Relaxed structures from a DFT study of these cases:
- bis(ethylcyclopentadienyl)ruthenium adsorbed on a full inhibitor layer of 3-hexyne (bound by hexyne → C6H9* + ½ H2; 3.4 per nm²), less one molecule per cell, on bare W(110)
- the reaction Ru(EtCp)2 → Ru(EtCp)* + EtCp* (Ru(EtCp)2 = bis(ethylcyclopentadienyl)ruthenium) at a full inhibitor layer of 3-hexyne (bound by hexyne → C6H9* + ½ H2; 3.4 per nm²) on bare W(110)
- the reaction Ru(EtCp)2 → C14H17Ru* + H* (by C-H scission; Ru(EtCp)2 = bis(ethylcyclopentadienyl)ruthenium) at a full inhibitor layer of 3-hexyne (bound by hexyne → C6H9* + ½ H2; 3.4 per nm²), less one molecule per cell, on bare W(110)
- bis(ethylcyclopentadienyl)ruthenium adsorbed on a full inhibitor layer of 3-hexyne (bound by hexyne → C6H9* + ½ H2; 3.4 per nm²) on bare W(110)
- the reaction Ru(EtCp)2 → C14H17Ru* + H* (by C-H scission; Ru(EtCp)2 = bis(ethylcyclopentadienyl)ruthenium) at a full inhibitor layer of 3-hexyne (bound by hexyne → C6H9* + ½ H2; 3.4 per nm²) on bare W(110)

They can include metastable forms and reference structures, such as a clean host or a free molecule. Learned potentials proposed many of the starting structures, and made any amorphous part.

A slab (C24H36W84), relaxed in r2SCAN+rVV10 with the first 42 atoms held:
144
Lattice="12.9382 0 0 -5.9863 11.47 0 0 0 25" pbc="T T F"
W 3.862 0.273 6
W 11.586 0.819 6
W 6.373 1.365 6
W 1.159 1.912 6
W 8.883 2.458 6
W 3.669 3.004 6
W -1.545 3.55 6
W 6.179 4.096 6
W 0.965 4.643 6
W 8.69 5.189 6
W 3.476 5.735 6
W -1.738 6.281 6
W 5.986 6.827 6
W 0.772 7.374 6
W 8.497 7.92 6
W 3.283 8.466 6
W -1.931 9.012 6
W 5.793 9.558 6
W 0.579 10.104 6
W -4.635 10.651 6
W 3.09 11.197 6
W 0 0 8.235
W 7.724 0.546 8.235
W 2.51 1.092 8.235
W 10.235 1.639 8.235
W 5.021 2.185 8.235
W -0.193 2.731 8.235
W 7.531 3.277 8.235
W 2.317 3.823 8.235
W 10.042 4.37 8.235
W 4.828 4.916 8.235
W -0.386 5.462 8.235
W 7.338 6.008 8.235
W 2.124 6.554 8.235
W -3.09 7.101 8.235
W 4.635 7.647 8.235
W -0.579 8.193 8.235
W 7.145 8.739 8.235
W 1.931 9.285 8.235
W -3.283 9.832 8.235
W 4.441 10.378 8.235
W -0.772 10.924 8.235
W 6.369 1.379 10.441
W -1.743 6.283 10.447
W 8.507 7.904 10.444
W 3.864 0.289 10.477
W 11.566 0.799 10.492
W 1.159 1.911 10.489
W 8.889 2.438 10.459
W 3.67 3.024 10.454
W -1.538 3.555 10.48
W 6.173 4.09 10.488
W 0.975 4.654 10.492
W 8.686 5.173 10.474
W 3.472 5.738 10.469
W 5.989 6.823 10.497
W 0.762 7.378 10.489
W 3.304 8.469 10.507
W -1.932 9.013 10.469
W 5.806 9.561 10.475
W 0.569 10.118 10.459
W -4.63 10.635 10.462
W 3.077 11.185 10.477
W 7.714 0.528 12.62
W 2.521 1.081 12.634
W 10.027 4.381 12.613
W -3.083 7.082 12.591
W -0.594 8.198 12.63
W 7.145 8.732 12.641
W -3.285 9.833 12.606
W -0.772 10.904 12.617
W 0.055 0.037 12.725
W 10.208 1.672 12.664
W 5.007 2.145 12.7
W -0.208 2.739 12.676
W 7.546 3.274 12.657
W 2.318 3.816 12.675
W 4.84 4.922 12.682
W -0.431 5.48 12.676
W 7.365 5.987 12.68
W 4.66 7.658 12.703
W 1.867 9.267 12.74
W 2.174 6.572 12.758
W 4.451 10.377 12.778
C 1.221 5.267 14.148
C 9.384 0.391 14.227
C 5.803 3.486 14.168
C 0.574 4.002 14.214
C 6.619 4.657 14.241
C 6.241 10.149 14.165
C 2.661 10.643 14.177
C 5.526 8.922 14.272
C 5.226 2.386 14.93
C 1.981 9.621 14.947
C 6.924 11.158 14.949
C 1.816 6.269 14.998
H 10.464 1.875 15.347
H 3.243 3.15 15.326
H 1.116 7.033 15.329
H -4.191 10.038 15.273
H 5.962 1.714 15.364
H -0.269 2.422 15.404
H 7.542 6.211 15.409
H 2.62 8.855 15.377
H 0.19 10.76 15.361
H 12.252 0.39 15.456
C 9.744 1.064 15.542
C 7.232 5.164 15.546
H 8.032 2.366 15.633
C 0.172 3.415 15.561
H 3.644 5.325 15.649
H 4.696 7.419 15.554
C 5.377 8.271 15.64
H -1.713 4.46 15.746
H 8.173 4.619 15.679
C 4.007 2.537 15.809
C 0.776 9.943 15.8
C -4.807 10.79 15.782
H 6.355 7.839 15.877
H 0.111 9.079 15.891
H 1.807 0.194 15.969
H 3.571 1.553 16
H 1.082 3.24 16.147
C 2.791 5.859 16.07
H 10.265 0.338 16.174
C 8.547 1.648 16.275
C -0.802 4.298 16.331
H -0.365 5.277 16.538
H 7.834 0.871 16.553
H 3.157 6.729 16.619
H 3.979 9.63 16.62
H 5.428 5.532 16.711
H 4.238 2.993 16.782
C 6.386 5.022 16.803
H 2.321 5.195 16.809
C 4.952 9.172 16.794
H 1.063 10.245 16.817
H -5.092 10.372 16.757
H 6.19 3.97 17.012
H 5.677 9.97 16.954
H 8.865 2.166 17.183
H -1.077 3.835 17.282
H 6.916 5.446 17.659
H 4.889 8.586 17.714

A slab (C38H54RuW84), relaxed in r2SCAN+rVV10 with the first 42 atoms held:
177
Lattice="12.9382 0 0 -5.9863 11.47 0 0 0 30" pbc="T T F"
W 3.862 0.273 6
W 11.586 0.819 6
W 6.373 1.365 6
W 1.159 1.912 6
W 8.883 2.458 6
W 3.669 3.004 6
W -1.545 3.55 6
W 6.179 4.096 6
W 0.965 4.643 6
W 8.69 5.189 6
W 3.476 5.735 6
W -1.738 6.281 6
W 5.986 6.827 6
W 0.772 7.374 6
W 8.497 7.92 6
W 3.283 8.466 6
W -1.931 9.012 6
W 5.793 9.558 6
W 0.579 10.104 6
W -4.635 10.651 6
W 3.09 11.197 6
W 0 0 8.235
W 7.724 0.546 8.235
W 2.51 1.092 8.235
W 10.235 1.639 8.235
W 5.021 2.185 8.235
W -0.193 2.731 8.235
W 7.531 3.277 8.235
W 2.317 3.823 8.235
W 10.042 4.37 8.235
W 4.828 4.916 8.235
W -0.386 5.462 8.235
W 7.338 6.008 8.235
W 2.124 6.554 8.235
W -3.09 7.101 8.235
W 4.635 7.647 8.235
W -0.579 8.193 8.235
W 7.145 8.739 8.235
W 1.931 9.285 8.235
W -3.283 9.832 8.235
W 4.441 10.378 8.235
W -0.772 10.924 8.235
W 3.678 3.023 10.431
W -1.719 6.287 10.444
W -4.649 10.651 10.412
W 3.849 0.27 10.468
W 11.553 0.809 10.491
W 6.366 1.355 10.455
W 1.156 1.917 10.475
W 8.879 2.45 10.466
W -1.535 3.558 10.472
W 6.183 4.094 10.498
W 0.981 4.661 10.491
W 8.687 5.182 10.488
W 3.478 5.739 10.46
W 5.981 6.821 10.496
W 0.78 7.371 10.472
W 8.514 7.902 10.464
W 3.294 8.478 10.52
W -1.923 8.999 10.489
W 5.807 9.564 10.467
W 0.566 10.094 10.49
W 3.074 11.194 10.473
W 7.699 0.534 12.638
W 2.496 1.101 12.595
W 2.351 3.828 12.639
W 10.034 4.369 12.609
W 7.108 8.78 12.596
W -3.354 9.865 12.646
W 0.039 0.059 12.693
W 10.204 1.699 12.652
W 4.979 2.121 12.652
W -0.197 2.739 12.664
W 7.515 3.277 12.691
W 4.849 4.926 12.672
W -0.391 5.469 12.669
W -3.048 7.055 12.679
W 4.661 7.656 12.684
W -0.592 8.161 12.706
W 1.897 9.283 12.705
W -0.767 10.888 12.711
W 7.376 5.974 12.77
W 2.158 6.614 12.769
W 4.428 10.401 12.774
C 5.725 3.433 14.137
C 1.31 5.198 14.127
C 9.314 0.468 14.203
C 0.635 3.949 14.203
C 5.539 8.956 14.246
C 6.258 10.176 14.163
C 2.92 10.56 14.315
C 6.469 4.619 14.383
H 7.732 6.438 14.578
C 8.861 6.671 14.577
Ru -2.279 8.987 14.561
H -0.024 10.983 14.608
C 5.067 2.343 14.847
H 9.681 4.588 14.9
C 6.795 11.28 14.936
H 10.513 2.06 15.027
C 1.839 6.228 15.004
H 3.311 3.501 15.225
C 9.645 5.634 15.231
H 0.472 8.433 15.193
C -0.748 10.32 15.188
H 12.006 0.447 15.347
H 3.024 1.773 15.309
H 8.137 2.721 15.344
H 2.665 8.732 15.319
C 9.761 1.317 15.383
H 5.743 1.66 15.358
H 0.062 2.248 15.377
H 1.039 6.821 15.441
C 2.526 9.804 15.401
H -4.132 10.638 15.423
C 0.428 3.265 15.548
H 4.341 7.731 15.509
C -4.003 7.842 15.51
H 8.137 8.577 15.531
C 3.75 2.557 15.553
H 3.814 5.556 15.604
C 5.272 8.293 15.581
H 6.045 7.535 15.704
C -0.248 9.045 15.707
C 6.744 4.943 15.865
C -4.967 11.177 15.87
H 1.406 3.153 16.023
H 7.807 4.775 16.034
H 6.615 6.013 16.027
H 1.382 0.705 16.127
H 10.308 0.697 16.101
C 8.656 2.097 16.076
H -1.527 3.953 16.081
C 2.874 5.887 16.051
H 4.002 0.385 16.257
C -1.497 10.899 16.276
H 7.917 1.441 16.532
C -0.517 3.991 16.48
C -2.888 6.079 16.486
H 3.839 2.589 16.649
H -0.237 5.042 16.584
H 4.79 10.135 16.632
H 2.523 5.096 16.728
H 3.086 6.757 16.679
C -3.411 7.361 16.706
C 2.111 10.337 16.738
H 1.213 10.959 16.706
C 5.269 9.178 16.822
H -5.224 10.683 16.818
H 9.069 2.748 16.853
H 6.164 3.156 16.98
C 5.997 4.232 16.984
H 4.926 4.412 16.958
C -0.644 8.921 17.037
H -2.332 5.521 17.222
H 6.286 9.378 17.162
H 2.905 10.952 17.172
H 1.914 9.52 17.429
C -1.371 10.088 17.403
H -0.52 3.53 17.472
H 4.735 8.686 17.639
H -0.414 8.086 17.687
H 6.373 4.623 17.934
H -3.769 9.04 17.956
C -3.596 7.968 18.052
H 7.237 7.418 18.161
H 5.184 0.992 18.672
H -2.704 7.831 18.667
C 8.146 7.314 18.758
C -1.764 10.515 18.781
H -2.778 10.929 18.775
H 8.322 6.247 18.909
C 5.19 0.109 19.315
H 0.225 11.194 19.339
H -1.771 9.66 19.46
H 7.97 7.777 19.731
H 4.914 0.418 20.325
